Relaxed point defects in N10Hf2Sc3Ga4Na (R3m)

Each is one defect in a periodic cell, named by the atoms that it adds and removes. Nearby atoms may have rearranged, and its site needn't be the most stable one. Unless it was free, the lattice is the bulk crystal's, which may come from another functional.

One interstitial H atom (Ga16HHf8N40Na4Sc12), relaxed in r2SCAN with the lattice free:
81
Lattice="-3.2025 -5.5468 0 0 11.0936 0 0 18.4894 -26.5289" pbc="T T T"
Hf -3.201 16.64 -25.615
Hf -1.601 19.413 -25.615
Hf -3.201 22.187 -25.572
Hf -1.6 24.96 -25.615
N -3.201 14.791 -24.193
N -1.605 17.567 -24.187
N -3.201 20.332 -24.187
N -1.595 23.114 -24.187
Sc -3.201 12.946 -22.89
Sc -1.604 15.713 -22.89
Sc -3.201 18.489 -22.896
Sc -1.597 21.26 -22.89
N -3.201 11.093 -21.601
N -1.602 13.867 -21.599
N -3.201 16.638 -21.599
N -1.599 19.414 -21.599
Sc -3.201 9.244 -20.317
Sc -1.6 12.017 -20.317
Sc -3.201 14.791 -20.315
Sc -1.6 17.564 -20.317
N -3.201 12.942 -18.991
N -1.6 15.715 -18.991
N -3.201 18.489 -18.992
N -1.6 21.262 -18.991
Sc -3.201 11.093 -17.751
Sc -1.6 13.866 -17.751
Sc -3.201 16.64 -17.751
Sc -1.6 19.413 -17.751
N -3.201 9.244 -16.386
N -1.6 12.017 -16.386
N -3.201 14.791 -16.386
N -1.6 17.564 -16.386
Hf -3.201 7.395 -15.036
Hf -1.6 10.168 -15.036
Hf -3.201 12.942 -15.036
Hf -1.6 15.715 -15.036
N -3.201 5.546 -14.013
N -1.6 8.32 -14.013
N -3.201 11.093 -14.013
N -1.6 13.866 -14.013
Ga -3.201 5.546 -12.072
Ga -1.6 8.32 -12.072
Ga -3.201 11.093 -12.072
Ga -1.6 13.866 -12.072
N -3.201 7.395 -11.452
N -1.6 10.168 -11.451
N -3.201 12.942 -11.451
N -1.6 15.715 -11.451
Ga -3.201 1.849 -9.49
Ga -1.6 4.621 -9.49
Ga -3.201 7.395 -9.492
Ga -1.6 10.168 -9.49
N -3.201 5.547 -8.865
N -1.601 8.319 -8.865
N -3.201 11.093 -8.862
N -1.599 13.866 -8.865
Ga -3.201 -0.001 -6.9
Ga -1.604 2.775 -6.901
Ga -3.201 5.542 -6.901
Ga -1.596 8.322 -6.901
N -3.201 3.697 -6.291
N -1.599 6.47 -6.279
N -3.201 9.245 -6.279
N -1.601 12.017 -6.279
Ga -3.201 -1.931 -4.324
Ga -1.53 0.964 -4.324
Ga -3.201 3.697 -4.319
Ga -1.67 6.511 -4.324
N -3.201 -0.001 -3.738
N -1.606 2.776 -3.631
N -3.201 5.539 -3.631
N -1.594 8.323 -3.631
H -3.201 -0.001 -2.717
Na -3.201 -3.699 -1.846
Na -1.477 -0.996 -1.805
Na -3.201 1.99 -1.805
Na -1.723 4.551 -1.805
N -3.201 -0.001 -0.124
N -1.607 2.776 -0.062
N -3.201 5.539 -0.062
N -1.594 8.323 -0.062
